Relaxed structures: amorphous Si15As5Te50S30

A learned potential made each cell by melting and quenching, and DFT then relaxed it at 0 K.

A cell of the glass, with its volume free (As4S30Si15Te50), relaxed in r2SCAN+rVV10:
99
Lattice="14.7899 0 0 0 14.7899 0 0 0 14.7899" pbc="T T T"
Te 2.969 4.615 0.097
S 6.393 0.041 0.21
Te 4.36 8.224 0.249
S 5.456 11.64 0.534
S 7.393 5.509 0.631
As 1.261 2.648 0.782
S 3.071 14.233 0.786
Te 13.613 3.568 1.034
S 10.562 6.027 0.96
S 1.958 10.902 1.148
Si 5.078 13.624 1.234
Te 14.39 13.857 1.183
Si 4.019 10.388 1.464
Si 1.811 12.913 1.861
Si 8.751 6.309 2.061
Te 14.421 7.255 2.152
Te 12.779 11.939 2.337
S 8.425 8.376 2.5
S 7.431 2.451 2.81
Te 2.748 5.969 2.958
Te 12.102 8.172 3.346
S 3.992 2.108 3.448
S 5.497 13.675 3.354
S 4.343 10.267 3.589
Te 13.594 4.197 3.725
S 8.701 5.514 4.033
S 2.08 13.005 3.995
S 9.446 14.425 3.992
S 12.814 0.334 4.115
Si 4.109 12.316 4.204
Si 5.899 2.566 4.302
Si 8.441 1.465 4.401
Si 3.463 3.962 4.398
Si 8.194 7.529 4.444
Te 14.6 1.948 4.953
Te 1.171 9.429 4.967
Si 10.997 0.659 5.106
S 10.125 2.601 5.084
S 5.42 4.452 5.171
S 6.249 7.88 5.205
S 7.549 11.355 5.279
Te 1.711 6.743 5.549
Te 13.245 9.386 5.597
S 6.813 1.326 5.781
S 2 3.706 5.838
S 9.31 8.5 5.999
Si 7.365 9.417 6.18
S 4.275 12.329 6.343
Te 11.727 5.248 6.463
As 11.708 12.744 6.662
Si 6.303 11.826 6.932
S 11.045 0.051 7.164
S 13.836 12.698 7.529
Te 13.194 7.183 7.601
Te 1.768 0.218 7.785
As 9.398 5.381 7.871
S 6.38 9.925 7.974
S 7.072 13.335 8.193
Te 1.658 10.326 8.413
Te 0.253 3.912 8.578
S 10.948 11.706 8.573
Te 4.275 0.954 8.736
Te 2.51 7.531 8.736
Te 3.102 4.299 8.925
Te 6.28 4.878 9.027
Te 10 3.153 9.076
Si 12.952 11.927 9.327
As 5.083 13.287 9.367
Te 0.006 1.285 9.601
Te 10.212 7.29 9.574
Te 13.944 9.699 9.957
Te 7.37 2.633 10.187
Te 2.444 11.961 10.609
Te 9.907 14.347 10.554
Te 14.095 5.645 10.743
Te 6.266 6.581 11.199
Te 1.671 7.238 11.387
Te 13.19 13.457 11.382
Si 8.756 6.596 11.509
Te 9.372 11.664 11.53
Te 3.14 4.414 11.736
Te 11.621 9.394 11.833
Te 6.116 10.588 11.771
Te 5.748 13.333 11.927
Te 4.493 1.856 12.034
S 9.479 4.801 12.511
Te 13.016 2.802 12.609
Te 0.529 12.052 12.56
Te 3.582 9.698 12.726
Te 9.159 0.896 12.753
Te 12.836 7.167 13.101
Te 0.671 1.664 13.19
S 8.802 7.901 13.225
Si 9.08 6.008 14.199
Te 9.457 12.049 14.212
Te 11.367 1.362 14.374
Te 14.645 8.704 14.595
Te 11.982 10.788 14.712
Te 4.888 2.402 14.784

A cell of the glass, with its volume free (As6S30Si15Te50), relaxed in r2SCAN+rVV10:
101
Lattice="14.9165 0 0 0 14.9165 0 0 0 14.9165" pbc="T T T"
Si 0.291 5.078 0.073
Te 5.766 6.931 0.129
S 10.097 0.967 0.255
Si 2.461 14.513 0.48
Si 14.605 14.911 0.572
Si 11.84 14.796 0.783
S 0.894 13.264 1.228
Si 9.124 14.193 1.198
Te 7.565 10.162 1.526
S 4.091 0.184 1.666
Te 5.144 4.693 1.651
S 10.922 13.09 1.662
Te 5.923 12.424 1.792
S 13.296 0.82 2.05
Te 3.065 10.39 2.05
Te 13.553 10.371 2.44
Te 8.426 3.791 2.471
Te 0.667 4.437 2.471
Te 11.767 8.317 2.478
Te 2.962 5.905 2.892
Te 0.971 8.845 2.853
Te 6.505 8.337 3.41
Te 7.868 14.671 3.353
Te 9.79 1.786 3.911
Te 12.088 4.386 4.035
As 3.902 14.855 4.043
Te 3.876 11.929 4.204
Te 1.383 0.579 4.283
As 8.739 7.141 4.285
Te 5.086 2.526 4.372
As 7.399 5.007 4.574
Te 12.545 12.729 4.709
Te 12.209 7.118 4.938
Te 9.145 10.563 5.179
Te 2.991 3.721 5.603
Te 13.531 3.138 5.953
Te 4.506 9.388 6.094
Te 14.843 11.832 6.126
Te 11.261 14.668 6.241
Te 8.939 3.82 6.38
Te 4.325 6.552 6.415
Te 0.498 8.276 6.392
As 8.178 8.294 6.43
Te 11.485 10.204 6.598
Te 0.852 14.371 6.715
Te 6.753 1.351 6.973
Te 4.381 14.782 7.216
Te 6.702 11.711 7.332
Te 2.331 10.047 7.732
Te 9.396 13.062 7.754
Te 2.808 2.078 7.938
Te 10.199 8.155 8.109
Te 11.876 3.323 8.269
Te 8.048 5.681 8.303
Te 14.361 6.78 8.388
Te 5.313 5.411 8.704
Te 1.621 4.996 8.793
Te 8.414 0.375 9.035
Te 4.713 11.877 9.256
Te 13.71 1.907 9.704
S 6.899 8.765 9.894
S 6.707 2.911 10.575
As 4.897 9.553 10.646
Te 1.794 14.501 10.562
S 12.011 9.556 10.803
Te 0.363 3.814 10.915
S 8.915 11.46 10.933
S 13.92 12.372 10.88
S 2.084 10.933 11.385
S 5.64 14.651 11.439
S 1.321 7.545 11.46
Si 7.672 9.828 11.549
S 12.025 5.754 11.819
S 10.108 2.829 11.923
Si 10.366 10.298 11.959
Si 5.803 1.741 12.129
Si 8.062 3.369 12.15
Si 13.059 10.879 12.105
Si 3.658 0.014 12.191
As 0.837 12.695 12.206
S 8.322 5.476 12.382
Te 5.004 6.369 12.413
Si 1.313 9.364 12.581
S 5.895 10.351 12.565
S 3.774 2.097 12.665
Si 10.318 4.825 12.685
S 9.108 8.77 12.735
Si 2.641 6.929 13.039
S 11.438 11.445 13.386
S 14.425 10.033 13.519
S 7.107 2.288 13.728
Si 12.718 5.368 13.815
S 3.456 13.501 13.774
S 2.19 5.084 14.02
S 13.137 14.373 14.044
S 13.907 3.612 14.106
S 2.559 8.724 14.196
Te 7.649 13.037 14.473
S 14.021 6.824 14.63
S 10.834 5.065 14.749
S 1.246 1.25 14.759

A cell of the glass, with its volume free (As4S30Si15Te50), relaxed in r2SCAN+rVV10:
99
Lattice="14.7638 0 0 0 14.7638 0 0 0 14.7638" pbc="T T T"
Te 9.39 14.098 0.421
Te 13.746 1.818 0.975
Te 2.314 14.436 1.088
Te 7.062 0.398 1.242
Te 10.796 2.727 1.161
Si 6.471 8.077 1.245
Te 7.989 3.236 1.51
S 4.368 4.472 1.506
S 7.364 9.997 1.481
Te 12.137 11.427 1.593
Si 3.506 12.269 1.623
S 4.396 8 1.725
Te 10.401 7.494 2.423
S 7.132 6.515 2.534
Te 12.752 8.84 2.515
Si 5.016 6.155 2.618
S 2.341 10.955 2.859
S 5.18 12.504 2.935
Te 0.753 6.473 3.061
Te 9.342 12.526 3.167
Te 1.096 3.724 3.397
Si 3.639 3.875 3.43
Te 13.856 12.727 3.351
Te 11.311 3.617 3.747
Te 1.993 0.394 3.759
Te 4.58 1.606 4.06
Te 8.76 0.351 4.246
Si 3.909 11.375 4.236
Te 7.365 3.127 4.424
S 4.312 5.601 4.551
Te 13.18 1.899 4.851
Te 9.533 8.582 4.875
S 4.805 9.678 5.168
Te 12.475 14.04 5.333
S 0.842 9.191 5.363
Te 8.266 11.437 5.549
As 0.842 6.916 5.644
S 3.318 12.46 5.98
S 13.364 6.523 6.106
Te 7.585 7.04 6.21
Te 7.554 13.992 6.527
Si 4.285 10.804 6.924
Te 2.285 3.474 6.998
Te 9.595 5.216 7.016
S 12.186 9.602 7.036
Te 6.256 2.504 7.104
Si 1.067 9.738 7.399
Te 10.292 1.548 7.555
S 0.156 11.69 7.593
Si 13.153 7.828 7.771
Te 2.151 0.941 8.156
S 3.021 9.72 8.254
Si 13.022 11.07 8.335
Te 6.25 11.442 8.367
S 11.595 12.677 8.502
Te 5.896 5.367 8.629
Te 11.815 3.651 8.671
As 9.983 7.261 8.676
S 0.27 8.248 8.711
As 8.274 2.653 8.804
Te 3.069 5.368 8.768
Te 4.848 0.498 9.4
S 12.122 6.956 9.415
Te 5.938 7.951 9.794
Te 14.437 1.293 10.182
S 9.506 10.241 10.189
Si 11.19 11.571 10.289
Te 4.551 12.669 10.298
Te 7.805 0.5 10.376
S 13.028 10.501 10.386
Te 8.833 6.132 10.742
Te 0.434 13.511 10.701
Te 10.728 4.08 11.202
S 0.187 5.414 11.725
Te 4.016 7.519 11.73
Te 12.075 0.999 11.853
S 1.955 10.233 11.85
Te 3.395 3.23 11.955
S 10.626 12.59 12.075
Si 9.346 10.88 12.218
Te 7.671 2.332 12.469
Te 2.499 13.945 12.52
Te 5.072 5.243 12.807
S 7.325 11.111 12.836
S 13.618 8.512 12.886
As 14.155 3.748 13.246
Si 14.642 6.685 13.364
Si 0.727 9.338 13.4
Si 2.299 11.62 13.443
Te 5.436 1.403 13.764
S 10.029 9.562 13.765
S 7.065 7.695 13.995
Te 1.682 2.834 14.149
Te 13.09 14.519 14.06
S 1.661 7.596 14.193
Si 7.953 9.612 14.233
S 4.139 11.358 14.533
S 0.61 11.082 14.643
S 13.655 5.433 14.75

A cell of the glass, with its volume free (As6S30Si15Te50), relaxed in r2SCAN+rVV10:
101
Lattice="14.8376 0 0 0 14.8376 0 0 0 14.8376" pbc="T T T"
Te 3.029 3.34 0.097
Te 13.038 6.889 0.272
Te 6.949 13.285 0.416
Te 1.627 14.361 0.534
Si 11.885 11.67 0.647
S 9.781 11.552 0.8
Te 10.387 5.186 1.22
S 12.882 13.469 1.196
Te 8.553 0.494 1.464
Te 4.614 6.228 1.546
Te 7.786 8.112 1.528
Si 14.349 11.959 1.706
S 12.951 10.353 1.95
Te 12.191 3.134 1.976
Te 1.271 4.027 2.157
Te 4.173 10.098 2.444
Te 1.063 8.198 2.84
Si 1.387 14.167 2.992
Te 5.561 2.875 3.22
As 2.574 6.039 3.228
As 5.708 8.047 3.206
As 6.677 0.498 3.289
Te 9.773 8.814 3.301
S 0.553 12.265 3.526
Te 13.116 7.317 3.609
S 0.185 0.822 3.969
Te 7.677 4.514 3.951
Te 6.94 12.024 4.042
S 10.612 13.303 3.97
S 3.226 14.523 4.047
Te 11.241 2.182 4.268
Te 10.432 6.482 4.746
Te 14.433 5.151 4.816
Si 8.741 13.511 5.063
S 7.927 0.636 5.187
Si 1.888 0.828 5.248
Te 7.377 9.736 5.516
S 2.378 2.801 5.916
S 4.805 6.186 5.929
Si 11.342 12.809 5.895
Si 6.417 4.951 6.129
S 12.207 10.861 6.078
Te 12.354 4.026 6.155
S 0.794 11.285 6.61
S 13.02 13.917 6.645
Te 4.851 9.533 6.857
S 9.529 13.059 7.002
S 6.077 3.018 7.078
Si 13.68 11.948 7.198
S 1.71 14.722 7.161
Te 4.144 12.15 7.286
S 9.593 2.419 7.538
S 7.924 5.625 7.569
Te 13.777 8.318 7.738
Te 9.887 8.527 7.668
Si 2.01 1.891 7.816
Te 2.396 6.012 7.76
As 1.247 9.466 7.85
Si 7.841 3.583 8.075
Te 6.24 13.482 8.419
Te 14.693 5.936 8.835
S 0.298 2.472 8.949
S 3.526 2.221 9.276
Si 9.767 2.262 9.646
Te 10.54 6.546 9.582
Te 4.555 6.798 9.646
Te 9.982 10.551 9.556
Te 13.635 12.096 9.716
Te 7.294 9.817 9.955
S 7.971 3.284 10.189
S 9.924 0.272 10.391
Te 1.104 10.705 10.412
Si 1.801 2.595 10.465
S 11.506 3.101 10.532
Te 4.348 9.249 11.14
Te 5.645 13.461 11.088
S 13.451 0.351 11.349
Te 11.497 8.335 11.433
Si 11.518 1.174 11.49
S 1.566 4.408 11.541
Te 0.227 8.348 11.646
Te 5.193 5.288 11.926
S 1.812 1.206 12.093
As 6.98 11.346 12.069
S 9.098 12.255 12.164
Te 12.738 5.928 12.543
Te 6.454 1.57 12.617
Si 1.31 3.006 13.158
Te 9.374 8.524 13.374
S 12.124 11.248 13.39
Te 9.478 4.624 13.507
As 13.518 0.751 13.596
S 11.262 1.155 13.597
Te 4.68 7.749 13.568
Si 10.009 10.949 13.571
S 14.117 3.007 13.804
Te 6.876 3.896 14.217
Te 4.965 0.174 14.435
Te 0.73 8.367 14.604
Te 1.156 11.505 14.721
Te 5.089 10.561 14.76

A cell of the glass, with its volume free (As4S30Si15Te50), relaxed in r2SCAN+rVV10:
99
Lattice="14.8398 0 0 0 14.8398 0 0 0 14.8398" pbc="T T T"
Te 4.89 14.499 0.042
S 12.898 12.949 0.338
S 4.089 8.106 0.506
S 4.05 11.322 0.673
Te 1.563 5.73 1.149
Te 7.336 13.737 1.193
Te 1.02 14.597 1.273
As 10.284 5.927 1.362
S 12.479 9.935 1.428
Te 14.086 3.705 1.582
Te 5.684 5.465 1.64
Te 7.794 10.234 1.729
Te 3.277 1.347 1.829
Si 3.605 9.636 1.877
Si 12.432 11.939 2.149
Te 6.28 2.795 2.194
Te 9.816 2.435 2.596
S 1.605 9.561 2.662
Te 12.476 1.656 2.934
Te 12.3 6.502 3.065
S 10.621 12.523 3.114
Te 1.451 3.543 3.219
Te 8.365 7.896 3.177
S 4.664 9.604 3.749
Te 6.28 12.823 3.669
S 13.794 12.24 3.77
As 10.77 8.355 4.256
Si 2.676 9.717 4.487
Te 9.391 4.216 4.621
Te 7.544 0.223 4.815
Si 11.962 12.633 4.772
Te 5.532 2.984 4.891
Te 0.464 1.168 4.993
Te 4.162 5.384 5.023
Te 13.12 4.574 5.426
S 2.155 11.468 5.606
S 11.912 14.445 5.872
Te 3.056 0.756 5.967
S 2.354 8.264 6.009
S 11.492 11.255 6.344
Te 14.052 6.922 6.503
Te 9.837 7.244 6.478
Te 5.434 12.15 6.725
Te 9.431 2.39 6.765
Te 7.553 10.416 6.861
Te 5.824 6.465 6.991
Si 1.858 10.011 7.133
Te 6.17 14.773 7.223
Te 14.347 2.691 7.36
Si 11.477 13.065 7.456
Si 11.949 6.915 7.87
S 14.737 10.085 7.95
Te 1.991 14.16 8.131
Te 1.769 3.817 8.182
S 9.683 13.585 8.467
Te 5.779 4.198 8.595
Te 8.516 3.94 8.825
S 2.995 10.145 8.931
S 11.963 5.086 9.021
S 12.836 13.193 9.084
Te 7.036 9.178 9.295
S 11.88 8.282 9.542
Si 1.036 10.162 9.774
Si 11.142 14.202 9.91
S 11.394 1.475 10.027
Te 3.267 0.636 10.147
Te 3.067 6.345 10.06
Te 7.317 0.519 10.352
Si 11.773 6.457 10.652
Te 5.264 13.588 10.785
Te 9.1 10.074 10.892
S 0.62 11.865 10.971
S 0.504 8.636 11.153
Te 1.859 4.236 11.621
S 9.971 6.041 11.698
Te 4.987 7.271 11.772
Te 0.306 1.172 11.957
S 10.754 13.779 11.955
Si 11.069 1.07 12.111
Te 6.569 4.706 12.058
S 4.093 9.901 12.238
S 13.131 6.366 12.297
Si 14.692 10.33 12.257
S 12.579 10.481 12.624
Te 7.89 11.592 12.832
As 7.771 0.627 12.937
S 9.448 2.169 12.978
Si 11.303 6.129 13.377
Te 12.984 1.791 13.548
Te 1.502 14.007 13.521
Te 5.684 2.126 13.578
Te 3.111 4.541 14.027
As 7.197 9.435 14.121
Si 4.821 9.803 14.167
S 0.521 10.419 14.27
Te 7.493 5.797 14.446
Si 13.305 10.925 14.576
S 11.357 4.492 14.724
S 10.644 7.647 14.7

A cell of the glass, with its volume free (As6S30Si15Te50), relaxed in r2SCAN+rVV10:
101
Lattice="14.8404 0 0 0 14.8404 0 0 0 14.8404" pbc="T T T"
Te 13.411 4.892 0.425
Si 1.079 4.956 0.616
Te 10.866 9.68 0.67
S 0.264 9.897 0.651
Te 11.681 1.064 0.817
As 3.586 7.317 0.853
S 14.007 13.284 1.13
Te 7.718 0.448 1.338
Te 8.405 3.246 1.434
Si 2.266 9.858 1.422
Te 6.861 10.887 1.398
Te 9.877 6.262 1.809
Si 2.531 3 1.939
Si 0.174 11.605 1.917
Te 10.278 12.355 2.245
Te 13.309 6.912 2.302
S 2.275 11.807 2.286
S 4.542 2.804 2.609
S 1.722 4.843 2.646
Te 7.288 6.787 2.671
S 2.636 8.255 2.747
S 1.705 1.223 2.819
Si 12.696 12.924 2.819
Te 9.986 0.141 3.367
Te 7.79 9.321 3.574
S 4.731 14.216 3.642
Si 3.639 1.213 3.702
S 13.834 11.309 3.684
Te 12.236 3.316 3.799
As 11.464 5.882 3.929
S 12.45 14.528 4.157
S 4.411 10.695 4.878
Te 10.988 9.341 5.068
Te 9.117 3.737 5.311
S 0.658 7.065 5.256
S 7.511 12.126 5.596
Te 6.504 4.67 5.652
Si 5.066 14.805 5.683
S 3.686 1.57 5.807
S 0.698 3.559 5.888
S 7.026 0.711 6.011
Si 13.394 3.393 6.04
S 4.103 7.371 6.127
As 14.502 0.318 6.272
Te 9.162 7.781 6.434
Si 5.587 11.662 6.358
Si 0.257 5.5 6.627
Si 4.047 9.442 6.558
Si 2.07 7.555 6.755
Si 7.968 13.826 6.837
S 10.073 14.13 6.868
S 13.017 5.274 7.024
Te 12.967 9.691 7.095
S 12.883 1.662 7.156
S 4.564 13.354 7.159
S 2.047 9.602 7.31
Te 14.069 13.065 7.758
Te 9.857 4.165 7.942
S 5.521 10.193 7.906
As 5.952 4.049 8.143
S 1.516 6.124 8.247
Te 1.286 14.837 8.436
Te 9.126 9.433 8.626
Te 6.683 6.436 8.905
S 7.637 13.442 8.915
Si 9.753 13.797 8.951
Te 7.911 2.582 9.055
Te 11.658 8.518 9.244
Te 3.174 2.963 9.292
S 10.859 12.219 9.856
Te 0.585 2.275 10.063
S 10.379 0.568 10.212
Te 4.799 0.948 10.226
Te 2.515 11.751 10.358
Te 12.42 4.335 10.452
Te 14.726 11.02 10.484
Te 14.761 7.978 10.973
Te 3.748 8.616 11.131
Si 11.186 13.764 11.322
Te 6.964 5.771 11.562
Te 14.805 4.996 11.651
Te 6.095 9.957 11.857
Te 13.591 14.098 11.952
Te 10.361 7.408 12.195
Te 10.521 4.655 12.414
Te 4.333 6.22 12.433
Te 5.732 2.351 12.596
As 2.843 12.106 12.972
Te 5.435 12.543 13
Te 12.607 1.638 13.06
Te 13.029 8.104 13.151
Te 12.064 10.86 13.313
Te 9.804 13.117 13.343
Te 2.15 14.623 13.358
As 9.522 0.818 14.24
Te 8.191 9.482 14.303
Te 4.61 0.477 14.392
S 1.647 6.767 14.518
S 2.09 3.208 14.7
Te 6.378 4.431 14.831
S 3.685 9.389 14.763
